Relaxed structures: Ni3Sn4 with Pd on 3 of 9 Ni sites

The cell and atoms relaxed within their starting symmetry. The learned potential PET-MAD chose the sites of any additives.

The crystal (Ni2PdSn4), relaxed in r2SCAN:
{"group": "C2/m", "cell": {"a": 12.498, "b": 4.129, "c": 5.251, "beta": 104.64}, "sites": [["Ni", "4i", 0.2181, 0, 0.3374], ["Pd", "2a", 0, 0, 0], ["Sn", "4i", 0.0785, 0.5, 0.3335], ["Sn", "4i", 0.1786, 0, 0.814]]}
